Relaxed structures from a DFT study of these cases:
- a regular C-C bond with added F near the interface of SiO2 on the polar faces of 4H-SiC (model 4)
- a regular C-C bond near the interface of SiO2 on the polar faces of 4H-SiC (model 4)

They can include metastable forms and reference structures, such as a clean host or a free molecule. Learned potentials proposed many of the starting structures, and made any amorphous part.

A periodic cell (C92FH8O62Si118, charge -1), relaxed in r2SCAN:
281
Lattice="11.0972 0 0 -0.4268 11.089 0 -0.2095 -0.4619 25.8273" pbc="T T T"
C 8.893 4.128 0.646
C 10.222 9.223 0.556
C 1.653 0.402 0.71
C 9.745 1.131 0.717
C 6.721 1.926 0.688
C 0.77 3.337 0.711
C 7.184 9.973 0.682
C 4.189 10.673 0.741
C 3.776 2.583 0.827
C 5.929 4.725 0.81
C 2.954 5.542 0.777
C -0.036 6.287 0.759
C 8.054 7.04 0.788
C 5.078 7.744 0.824
C 2.191 8.568 0.765
Si 6.323 0.161 1.258
Si 0.359 1.616 1.346
Si 8.458 2.38 1.301
Si 10.601 4.577 1.344
Si 1.687 6.795 1.307
Si 9.777 7.528 1.31
Si 0.813 9.755 1.313
Si 8.927 10.467 1.259
Si 3.357 0.85 1.377
Si 2.487 3.825 1.357
Si 7.635 5.313 1.374
Si 4.652 6.014 1.364
Si 6.778 8.247 1.381
Si 5.453 3.065 1.517
Si 3.85 8.979 1.515
C 6.356 0.138 3.195
C 0.371 1.607 3.232
C 8.478 2.358 3.211
C 10.61 4.566 3.235
C 1.669 6.799 3.219
C 9.772 7.532 3.215
C 0.803 9.734 3.213
C 8.919 10.47 3.18
C 3.362 0.855 3.263
C 5.484 3.069 3.348
C 2.497 3.822 3.253
C 7.632 5.303 3.261
C 4.663 6.026 3.263
C 6.783 8.265 3.263
C 3.817 8.995 3.346
Si 9.757 1.113 3.843
Si 7.209 9.995 3.849
Si 1.65 0.371 3.869
Si 6.787 1.842 3.889
Si 3.766 2.582 3.912
Si 0.79 3.334 3.872
Si 8.91 4.071 3.876
Si 5.932 4.807 3.914
Si 2.939 5.55 3.868
Si -0.046 6.3 3.851
Si 8.069 7.033 3.875
Si 5.093 7.751 3.916
Si 2.083 8.507 3.885
Si 10.191 9.247 3.851
Si 4.236 10.735 3.898
C 9.757 1.112 5.737
C -0.052 6.292 5.741
C 10.188 9.251 5.739
C 7.206 9.993 5.744
C 1.651 0.374 5.753
C 6.785 1.846 5.773
C 3.78 2.586 5.78
C 0.791 3.329 5.753
C 8.91 4.065 5.759
C 5.931 4.808 5.784
C 2.935 5.551 5.751
C 8.062 7.028 5.758
C 5.08 7.763 5.783
C 2.077 8.511 5.762
C 4.229 10.733 5.775
Si 11.037 -0.114 6.384
Si 8.061 0.618 6.407
Si 5.074 1.361 6.419
Si 2.072 2.104 6.4
Si 10.185 2.833 6.399
Si 7.21 3.572 6.415
Si 4.215 4.315 6.397
Si 1.225 5.056 6.381
Si 9.339 5.792 6.389
Si 6.354 6.533 6.412
Si 3.363 7.275 6.395
Si 0.369 8.017 6.389
Si 8.481 8.759 6.387
Si 5.506 9.495 6.409
Si 2.513 10.238 6.397
C -0.059 -0.108 8.271
C 8.057 0.618 8.298
C 5.073 1.358 8.307
C 2.076 2.113 8.279
C 10.183 2.831 8.296
C 7.208 3.572 8.307
C 4.218 4.309 8.271
C 1.225 5.054 8.262
C 9.332 5.79 8.278
C 6.341 6.533 8.289
C 3.361 7.275 8.275
C 0.367 8.018 8.28
C 8.476 8.757 8.277
C 5.502 9.495 8.302
C 2.513 10.24 8.283
Si 1.654 0.393 8.898
Si 9.755 1.105 8.942
Si 6.777 1.848 8.948
Si 3.787 2.591 8.917
Si 0.794 3.338 8.923
Si 8.917 4.068 8.94
Si 5.914 4.803 8.919
Si 2.941 5.537 8.889
Si -0.053 6.278 8.893
Si 8.044 7.025 8.898
Si 5.063 7.771 8.926
Si 2.087 8.51 8.9
Si 10.181 9.262 8.898
Si 7.209 9.989 8.942
Si 4.22 10.723 8.946
C 2.944 5.526 10.747
C 1.653 0.404 10.757
C 9.744 1.102 10.847
C 6.777 1.848 10.835
C 3.79 2.585 10.785
C 0.789 3.345 10.809
C 8.92 4.073 10.841
C 5.907 4.801 10.792
C -0.048 6.277 10.764
C 8.037 7.022 10.765
C 5.057 7.776 10.819
C 2.085 8.506 10.775
C 10.185 9.265 10.773
C 7.21 9.989 10.844
C 4.218 10.717 10.843
Si 9.763 7.521 11.334
Si 0.365 1.618 11.414
Si 2.518 3.802 11.438
Si 7.606 5.293 11.425
Si 4.626 6.035 11.403
Si 1.673 6.755 11.364
Si 6.775 8.261 11.437
Si 0.812 9.768 11.361
Si 6.35 0.132 11.484
Si 3.359 0.883 11.455
Si 8.475 2.355 11.496
Si 5.475 3.071 11.469
Si 10.631 4.586 11.503
Si 3.763 8.993 11.491
Si 8.914 10.457 11.519
C 1.708 6.7 13.205
C 9.755 7.518 13.152
C 0.85 9.807 13.198
C 0.352 1.624 13.272
C 7.57 5.282 13.308
C 4.606 6.034 13.279
C 6.78 8.254 13.33
C 6.342 0.139 13.393
C 3.399 1.065 13.389
C 8.456 2.371 13.416
C 5.286 3.012 13.398
C 2.659 3.656 13.355
C 10.659 4.612 13.507
C 3.741 8.993 13.473
C 8.919 10.427 13.547
C 3.78 2.58 13.73
Si 8.102 7.022 13.826
Si 1.667 0.428 13.875
Si 5.809 4.764 13.916
Si 2.938 5.449 13.894
Si 0.011 6.483 13.939
Si 5.089 7.713 13.941
Si 1.906 8.435 13.934
Si 10.355 9.116 13.945
Si 9.775 1.127 14.002
Si 6.716 1.888 14.026
Si 0.886 3.292 13.982
Si 8.869 4.121 14.028
Si 4.172 10.787 13.973
Si 7.132 9.954 14.062
C 0.384 8.023 15.159
O 8.435 6.995 15.442
O 1.413 0.4 15.515
O 5.666 4.918 15.547
O 2.829 5.477 15.53
O 10.021 1.237 15.636
O 0.868 3.018 15.626
O 5.367 7.52 15.562
O 4.233 10.721 15.646
O 6.939 1.919 15.66
O 8.614 4.364 15.659
O 6.748 9.877 15.697
Si 0.442 1.54 16.181
H 0.388 8.079 16.24
H 3.641 0.733 16.52
Si 8.458 5.76 16.497
Si 5.613 6.222 16.521
Si 5.454 10.233 16.631
Si 2.911 5.506 17.135
F 3.29 1.316 17.171
Si 6.75 1.866 17.257
O 7.051 6.046 17.313
O 9.784 5.765 17.415
O 4.314 6.287 17.499
O 6.248 0.376 17.6
O 1.453 6.112 17.556
O 5.604 2.919 17.651
O 0.48 1.472 17.772
O 4.848 9.215 17.763
O 3.207 4.133 17.941
O 8.063 2.008 18.222
Si -0.017 6.225 18.242
O -0.341 7.782 18.593
Si 4.489 3.458 18.678
Si 0.24 0.897 19.245
O 10.503 10.4 19.18
Si 4.596 9.627 19.325
O 3.982 -0.245 19.522
O 3.813 2.347 19.596
O 0.047 5.26 19.568
Si -0.002 8.97 19.634
O 5.394 4.371 19.709
Si 8.51 1.98 19.793
O 1.602 9.031 19.764
O 10.128 1.787 19.882
O 6.007 9.95 19.988
O 1.613 0.971 20.103
Si 3.23 1.003 20.206
O 2.258 6.486 20.245
O 4.043 8.372 20.201
O 7.918 3.388 20.389
Si 2.541 8.039 20.63
O 7.937 0.774 20.735
Si 1.093 5.469 20.765
Si 6.44 3.908 20.863
O 8.297 9.305 20.955
O -0.489 8.494 21.11
Si 7.083 10.348 21.082
O 1.822 4.17 21.41
O 5.814 2.617 21.611
O 8.59 6.766 21.731
O 3.638 1.091 21.793
Si 9.18 8.272 21.81
O 6.562 5.148 21.896
O 0.407 6.186 22.049
O 2.157 8.229 22.212
Si 4.576 2.175 22.527
O 6.555 10.074 22.596
Si 7.509 6.118 22.758
Si 2.455 4.388 22.906
O 3.796 3.526 22.972
Si 1.404 7.039 23.037
O 2.63 5.968 23.309
O 6.651 7.387 23.386
O 9.198 8.57 23.418
Si 6.257 8.955 23.735
O 5.213 1.551 23.893
O 8.263 5.19 23.897
O 7.663 2.562 24.049
O 4.649 9.038 23.951
O 2.978 -0.339 24.145
O 1.015 1.448 24.11
O 10.129 3.254 24.094
O 1.472 3.949 24.087
O -0.013 10.077 24.077
O 0.345 7.484 24.181
Si 10.387 8.694 24.523
Si 8.664 3.74 24.582
Si 1.484 0.017 24.683
Si 0.484 2.858 24.694
Si 6.281 2.288 24.863
Si 3.477 9.634 24.878
O 7.047 9.484 25.052
O 5.754 3.85 25.218
O 2.465 8.336 25.202
H 9.542 0.68 25.445
H 2.782 5.09 25.514
H -0.249 5.807 25.492
H 7.806 6.578 25.525
H 3.632 2.133 25.561
H 4.809 7.287 25.559

A periodic cell (C92FH8O62Si118, charge -1), relaxed in r2SCAN:
281
Lattice="11.0972 0 0 -0.4268 11.089 0 -0.2095 -0.4619 25.8273" pbc="T T T"
C 8.886 4.116 0.643
C 10.217 9.209 0.553
C 1.648 0.388 0.709
C 9.74 1.118 0.716
C 6.714 1.912 0.686
C 0.764 3.324 0.709
C 7.178 9.959 0.681
C 4.182 10.661 0.739
C 3.77 2.57 0.827
C 5.923 4.711 0.809
C 2.948 5.529 0.777
C -0.041 6.274 0.759
C 8.048 7.027 0.787
C 5.072 7.731 0.823
C 2.185 8.556 0.764
Si 6.317 0.147 1.258
Si 0.353 1.603 1.345
Si 8.452 2.367 1.299
Si 10.596 4.564 1.343
Si 1.682 6.783 1.307
Si 9.772 7.515 1.309
Si 0.807 9.742 1.313
Si 8.922 10.454 1.258
Si 3.351 0.837 1.377
Si 2.481 3.812 1.358
Si 7.629 5.299 1.373
Si 4.646 6.002 1.364
Si 6.772 8.233 1.381
Si 5.447 3.052 1.517
Si 3.844 8.967 1.515
C 6.351 0.125 3.193
C 0.367 1.595 3.232
C 8.472 2.345 3.209
C 10.605 4.553 3.234
C 1.665 6.786 3.219
C 9.768 7.52 3.214
C 0.799 9.722 3.214
C 8.914 10.457 3.179
C 3.357 0.843 3.264
C 5.478 3.057 3.348
C 2.492 3.809 3.255
C 7.626 5.29 3.26
C 4.657 6.014 3.263
C 6.777 8.252 3.262
C 3.812 8.983 3.346
Si 9.753 1.1 3.841
Si 7.203 9.981 3.847
Si 1.645 0.359 3.871
Si 6.781 1.829 3.888
Si 3.761 2.57 3.915
Si 0.786 3.32 3.874
Si 8.906 4.058 3.875
Si 5.926 4.795 3.914
Si 2.934 5.538 3.87
Si -0.05 6.287 3.851
Si 8.064 7.021 3.873
Si 5.086 7.74 3.917
Si 2.079 8.494 3.888
Si 10.186 9.235 3.85
Si 4.231 10.724 3.899
C 9.754 1.1 5.734
C -0.055 6.279 5.74
C 10.185 9.239 5.738
C 7.199 9.98 5.741
C 1.649 0.363 5.755
C 6.78 1.833 5.772
C 3.776 2.575 5.784
C 0.789 3.316 5.755
C 8.907 4.053 5.757
C 5.926 4.797 5.783
C 2.931 5.538 5.754
C 8.058 7.017 5.755
C 5.074 7.753 5.785
C 2.074 8.498 5.766
C 4.223 10.722 5.777
Si 8.058 0.605 6.4
Si 5.069 1.35 6.424
Si 2.07 2.092 6.407
Si 10.182 2.82 6.399
Si 7.206 3.561 6.412
Si 4.211 4.302 6.403
Si 1.221 5.042 6.384
Si 9.335 5.78 6.388
Si 6.35 6.524 6.409
Si 3.359 7.259 6.402
Si 0.365 8.005 6.388
Si 8.477 8.748 6.382
Si 5.499 9.486 6.412
Si 2.509 10.225 6.4
Si 10.609 10.964 6.383
C -0.058 -0.118 8.27
C 8.057 0.603 8.286
C 5.07 1.346 8.314
C 2.077 2.101 8.291
C 10.181 2.818 8.297
C 7.206 3.562 8.299
C 4.216 4.297 8.279
C 1.221 5.039 8.266
C 9.329 5.779 8.274
C 6.338 6.53 8.281
C 3.356 7.255 8.287
C 0.363 8.005 8.277
C 8.472 8.75 8.269
C 5.493 9.488 8.31
C 2.509 10.225 8.287
Si 1.653 0.378 8.904
Si 9.751 1.091 8.938
Si 6.785 1.833 8.938
Si 3.791 2.582 8.941
Si 0.788 3.326 8.928
Si 8.911 4.057 8.939
Si 5.919 4.801 8.911
Si 2.932 5.515 8.904
Si -0.058 6.267 8.892
Si 8.043 7.019 8.892
Si 5.059 7.76 8.931
Si 2.081 8.494 8.904
Si 10.178 9.252 8.891
Si 7.205 9.98 8.94
Si 4.208 10.714 8.959
C 1.656 0.388 10.767
C 9.743 1.085 10.834
C 6.797 1.825 10.804
C 3.812 2.582 10.824
C 0.78 3.329 10.818
C 8.914 4.065 10.835
C 5.918 4.813 10.766
C 2.929 5.494 10.773
C -0.053 6.268 10.76
C 8.04 7.025 10.751
C 5.05 7.764 10.82
C 2.079 8.488 10.777
C 10.181 9.257 10.761
C 7.201 9.98 10.836
C 4.199 10.711 10.867
Si 9.761 7.518 11.325
Si 0.353 1.592 11.42
Si 7.614 5.303 11.423
Si 4.627 6.015 11.405
Si 1.667 6.739 11.372
Si 6.772 8.254 11.435
Si 0.802 9.747 11.358
Si 6.348 0.134 11.487
Si 3.349 0.888 11.472
Si 8.483 2.342 11.5
Si 5.564 3.088 11.475
Si 2.506 3.761 11.458
Si 10.614 4.581 11.494
Si 3.757 8.978 11.496
Si 8.906 10.443 11.511
C 9.775 7.526 13.136
C 5.851 3.173 13.225
C 1.711 6.676 13.213
C 0.818 9.753 13.193
C 0.334 1.576 13.275
C 7.645 5.379 13.294
C 4.612 6.011 13.273
C 6.777 8.256 13.325
C 6.347 0.155 13.386
C 3.263 0.955 13.396
C 8.571 2.343 13.415
C 2.463 3.633 13.376
C 10.612 4.628 13.483
C 3.735 8.985 13.465
C 8.909 10.398 13.528
H 4.357 2.744 13.826
Si 8.138 7.064 13.826
Si 1.585 0.341 13.886
Si 5.937 4.82 13.864
Si 2.941 5.416 13.895
Si 0.005 6.476 13.932
Si 5.084 7.704 13.933
Si 1.903 8.412 13.936
Si 10.341 9.093 13.943
Si 9.783 1.074 14.003
Si 6.846 1.908 13.982
C 3.33 2.436 13.963
Si 0.727 3.281 13.979
Si 8.86 4.138 14.004
Si 4.174 10.785 13.99
Si 7.12 9.952 14.058
C 0.375 8.007 15.162
F 3.178 2.384 15.368
O 8.461 7.026 15.447
O 1.371 0.374 15.529
O 5.72 4.927 15.502
O 2.828 5.432 15.527
O 6.98 1.923 15.634
O 0.654 3.015 15.619
O 8.611 4.378 15.637
O 5.355 7.518 15.555
O 4.234 10.667 15.631
O 9.973 1.115 15.653
O 6.76 9.873 15.694
Si 0.374 1.501 16.178
H 0.378 8.057 16.244
Si 8.468 5.771 16.48
Si 5.63 6.211 16.495
Si 5.445 10.225 16.613
Si 2.915 5.491 17.129
Si 6.742 1.859 17.217
O 7.063 6.053 17.302
O 9.795 5.749 17.4
O 4.333 6.245 17.48
O 6.236 0.376 17.579
O 5.564 2.901 17.582
O 1.465 6.116 17.55
O 0.521 1.45 17.769
O 4.873 9.195 17.759
O 3.185 4.116 17.942
O 8.031 2.018 18.217
Si -0.012 6.211 18.23
Si 4.484 3.436 18.644
O -0.35 7.762 18.593
Si 0.233 0.877 19.239
O 10.495 10.382 19.173
Si 4.589 9.607 19.309
O 3.942 -0.284 19.482
O 3.796 2.265 19.478
O 0.058 5.239 19.551
Si -0.012 8.951 19.632
O 5.385 4.321 19.693
Si 8.497 1.97 19.779
O 1.591 9.006 19.764
O 10.117 1.775 19.851
O 5.974 9.968 20.004
O 1.598 0.95 20.113
Si 3.217 0.968 20.188
O 2.265 6.463 20.242
O 4.039 8.353 20.189
O 7.92 3.378 20.393
Si 2.539 8.018 20.624
O 7.939 0.764 20.73
Si 1.096 5.449 20.754
Si 6.438 3.889 20.855
O 8.274 9.286 20.948
O -0.504 8.485 21.109
Si 7.071 10.343 21.083
O 1.822 4.149 21.404
O 5.808 2.599 21.599
O 8.579 6.752 21.727
O 3.643 1.087 21.762
Si 9.164 8.26 21.806
O 6.546 5.137 21.879
O 0.404 6.168 22.034
O 2.154 8.21 22.206
Si 4.574 2.16 22.521
O 6.553 10.069 22.602
Si 7.494 6.103 22.749
Si 2.45 4.37 22.902
O 3.792 3.509 22.965
Si 1.396 7.021 23.026
O 2.621 5.95 23.304
O 6.638 7.374 23.378
O 9.188 8.559 23.414
Si 6.25 8.944 23.733
O 5.207 1.536 23.887
O 8.245 5.173 23.889
O 4.642 9.029 23.949
O 7.655 2.546 24.047
O 2.972 -0.348 24.141
O 1.002 1.431 24.108
O 10.122 3.246 24.092
O 1.469 3.93 24.083
O -0.016 10.059 24.074
O 0.336 7.466 24.171
Si 10.38 8.678 24.518
Si 8.655 3.727 24.579
Si 1.477 0.002 24.681
Si 0.475 2.844 24.692
Si 6.273 2.272 24.861
Si 3.469 9.623 24.877
O 7.04 9.465 25.052
O 5.745 3.834 25.216
O 2.455 8.327 25.201
H 9.537 0.667 25.443
H 2.774 5.077 25.514
H -0.253 5.795 25.491
H 7.799 6.565 25.524
H 3.625 2.121 25.561
H 4.802 7.274 25.558

A periodic cell (C92FH8O62Si118, net moment 1 μB), relaxed in r2SCAN:
281
Lattice="11.0972 0 0 -0.4268 11.089 0 -0.2095 -0.4619 25.8273" pbc="T T T"
C 8.886 4.12 0.643
C 10.215 9.214 0.554
C 1.646 0.393 0.708
C 9.739 1.123 0.715
C 6.714 1.918 0.686
C 0.763 3.328 0.709
C 7.177 9.964 0.677
C 4.182 10.665 0.74
C 3.77 2.574 0.826
C 5.923 4.716 0.809
C 2.947 5.533 0.776
C -0.043 6.278 0.758
C 8.047 7.031 0.787
C 5.071 7.735 0.822
C 2.183 8.56 0.763
Si 6.316 0.152 1.252
Si 0.352 1.607 1.341
Si 8.452 2.372 1.295
Si 10.595 4.568 1.338
Si 1.681 6.787 1.301
Si 9.771 7.52 1.306
Si 0.806 9.747 1.308
Si 8.92 10.459 1.253
Si 3.35 0.841 1.372
Si 2.48 3.817 1.352
Si 7.629 5.304 1.37
Si 4.646 6.006 1.359
Si 6.771 8.238 1.376
Si 5.447 3.056 1.513
Si 3.843 8.97 1.511
C 6.351 0.128 3.193
C 0.364 1.598 3.231
C 8.472 2.349 3.209
C 10.603 4.557 3.233
C 1.663 6.79 3.217
C 9.765 7.524 3.215
C 0.796 9.725 3.213
C 8.913 10.461 3.179
C 3.355 0.846 3.263
C 5.478 3.059 3.347
C 2.491 3.812 3.252
C 7.626 5.294 3.261
C 4.657 6.017 3.262
C 6.777 8.257 3.262
C 3.811 8.985 3.345
Si 9.751 1.104 3.836
Si -0.053 6.291 3.844
Si 10.184 9.239 3.845
Si 7.203 9.986 3.843
Si 1.643 0.362 3.862
Si 6.781 1.833 3.881
Si 3.76 2.573 3.906
Si 0.783 3.324 3.865
Si 8.905 4.062 3.87
Si 5.926 4.798 3.907
Si 2.932 5.542 3.861
Si 8.063 7.025 3.869
Si 5.086 7.742 3.91
Si 2.076 8.498 3.879
Si 4.23 10.726 3.891
C 9.751 1.102 5.738
C 2.929 5.542 5.749
C -0.059 6.283 5.739
C 10.182 9.242 5.74
C 7.2 9.984 5.744
C 1.644 0.364 5.752
C 6.779 1.837 5.771
C 3.774 2.577 5.78
C 0.785 3.32 5.752
C 8.905 4.055 5.759
C 5.925 4.799 5.782
C 8.055 7.019 5.759
C 5.074 7.753 5.784
C 2.071 8.501 5.762
C 4.222 10.723 5.773
Si 8.054 0.609 6.4
Si 5.069 1.351 6.408
Si 2.064 2.094 6.391
Si 10.18 2.823 6.392
Si 7.204 3.563 6.406
Si 4.209 4.307 6.387
Si 1.218 5.047 6.372
Si 9.333 5.782 6.382
Si 6.348 6.523 6.406
Si 3.357 7.265 6.389
Si 0.362 8.008 6.382
Si 8.476 8.749 6.381
Si 5.499 9.486 6.402
Si 2.506 10.228 6.388
Si 10.605 10.966 6.379
C -0.064 -0.117 8.275
C 8.05 0.609 8.3
C 5.07 1.346 8.303
C 2.068 2.102 8.277
C 10.179 2.821 8.299
C 7.204 3.563 8.305
C 4.212 4.302 8.268
C 1.218 5.045 8.26
C 9.326 5.78 8.276
C 6.334 6.522 8.291
C 3.355 7.264 8.277
C 0.36 8.008 8.278
C 8.47 8.747 8.277
C 5.496 9.486 8.303
C 2.506 10.229 8.281
Si 1.65 0.38 8.889
Si 9.749 1.096 8.936
Si 6.775 1.841 8.937
Si 3.782 2.581 8.893
Si 0.788 3.333 8.912
Si 8.912 4.059 8.932
Si 5.912 4.792 8.908
Si 2.93 5.528 8.879
Si -0.061 6.27 8.885
Si 8.039 7.015 8.892
Si 5.057 7.761 8.918
Si 2.077 8.499 8.893
Si 10.176 9.251 8.894
Si 7.204 9.978 8.935
Si 4.211 10.71 8.934
C 2.933 5.514 10.747
C 1.653 0.391 10.762
C 9.74 1.092 10.847
C 6.773 1.842 10.836
C 3.784 2.575 10.765
C 0.784 3.339 10.812
C 8.915 4.064 10.839
C 5.904 4.786 10.793
C -0.057 6.269 10.76
C 8.032 7.013 10.763
C 5.052 7.762 10.814
C 2.075 8.494 10.773
C 10.18 9.255 10.775
C 7.203 9.979 10.839
C 4.208 10.703 10.844
Si 9.756 7.511 11.333
Si 3.358 0.875 11.424
Si 0.359 1.607 11.412
Si 5.467 3.06 11.438
Si 2.514 3.79 11.409
Si 7.605 5.287 11.419
Si 4.62 6.026 11.399
Si 1.661 6.747 11.358
Si 6.77 8.251 11.434
Si 0.804 9.754 11.363
Si 6.348 0.119 11.482
Si 8.475 2.346 11.491
Si 10.62 4.583 11.495
Si 3.755 8.973 11.48
Si 8.907 10.444 11.516
C 1.699 6.688 13.203
C 9.75 7.507 13.151
C 0.848 9.806 13.209
C 0.341 1.612 13.273
C 2.647 3.648 13.335
C 7.563 5.27 13.303
C 4.598 6.028 13.271
C 6.776 8.243 13.327
C 6.345 0.121 13.383
C 3.4 1.052 13.371
C 8.449 2.359 13.414
C 5.281 3.004 13.379
C 3.733 8.975 13.45
C 10.65 4.604 13.501
C 8.913 10.412 13.544
C 3.774 2.572 13.618
Si 8.096 7.012 13.829
Si 1.659 0.43 13.865
Si 5.804 4.771 13.907
Si 2.938 5.453 13.891
Si 0.002 6.476 13.942
Si 5.086 7.707 13.937
Si 1.904 8.422 13.934
Si 10.346 9.104 13.947
Si 9.761 1.106 13.994
Si 6.715 1.858 14.024
Si 0.857 3.283 13.971
Si 8.86 4.11 14.029
Si 4.19 10.753 13.968
Si 7.13 9.936 14.074
C 0.382 8.013 15.158
O 8.43 6.976 15.44
O 1.478 0.463 15.533
O 5.65 4.899 15.534
O 2.808 5.431 15.52
O 10.023 1.201 15.627
O 6.915 1.923 15.649
O 0.842 3.03 15.617
O 5.361 7.501 15.552
O 4.233 10.632 15.605
O 8.605 4.348 15.654
O 6.75 9.865 15.7
Si 0.414 1.561 16.19
H 0.384 8.065 16.24
H 2.85 0.731 16.534
Si 8.449 5.744 16.502
Si 5.599 6.204 16.517
Si 5.43 10.212 16.627
Si 2.889 5.487 17.134
F 3.282 1.21 17.219
Si 6.717 1.854 17.254
O 7.036 6.023 17.303
O 9.774 5.745 17.414
O 1.432 6.097 17.537
O 4.293 6.269 17.479
O 6.228 0.363 17.581
O 5.563 2.907 17.625
O 0.476 1.468 17.769
O 4.835 9.196 17.763
O 3.187 4.114 17.935
O 8.033 2.006 18.211
Si -0.031 6.211 18.248
O -0.353 7.77 18.582
Si 4.472 3.447 18.681
Si 0.227 0.884 19.249
O 10.499 10.387 19.16
Si 4.589 9.608 19.329
O 3.977 -0.264 19.545
O 3.802 2.326 19.584
O 0.04 5.242 19.565
Si -0.01 8.956 19.627
O 5.385 4.359 19.698
O 1.594 9.014 19.749
Si 8.487 1.972 19.784
O 10.107 1.774 19.861
O 6.007 9.927 19.977
O 1.601 0.96 20.099
Si 3.22 0.988 20.213
O 2.243 6.472 20.233
O 4.035 8.349 20.196
O 7.905 3.382 20.378
Si 2.531 8.024 20.624
O 7.915 0.766 20.722
Si 1.083 5.455 20.767
Si 6.429 3.901 20.861
O 8.299 9.309 20.953
O -0.496 8.481 21.101
Si 7.073 10.337 21.077
O 1.817 4.159 21.411
O 5.801 2.609 21.602
O 8.576 6.762 21.722
O 3.618 1.094 21.798
Si 9.172 8.265 21.805
O 6.551 5.142 21.889
O 0.396 6.175 22.046
O 2.144 8.218 22.203
Si 4.567 2.172 22.528
O 6.543 10.064 22.589
Si 7.498 6.112 22.752
Si 2.452 4.381 22.907
O 3.797 3.528 22.973
Si 1.394 7.03 23.033
O 2.62 5.962 23.306
O 6.642 7.379 23.384
O 9.192 8.56 23.413
Si 6.248 8.947 23.73
O 5.206 1.545 23.891
O 8.253 5.183 23.892
O 7.658 2.553 24.046
O 4.642 9.03 23.951
O 2.971 -0.345 24.144
O 1.003 1.438 24.108
O 10.124 3.253 24.091
O 1.473 3.939 24.09
O -0.02 10.067 24.075
O 0.338 7.474 24.181
Si 10.38 8.684 24.519
Si 8.657 3.735 24.576
Si 1.476 0.009 24.679
Si 0.477 2.851 24.69
Si 6.276 2.28 24.859
Si 3.469 9.626 24.875
O 7.04 9.476 25.048
O 5.749 3.841 25.218
O 2.458 8.329 25.202
H 9.536 0.672 25.443
H 2.775 5.082 25.513
H -0.256 5.799 25.491
H 7.799 6.568 25.524
H 3.626 2.124 25.56
H 4.802 7.279 25.557
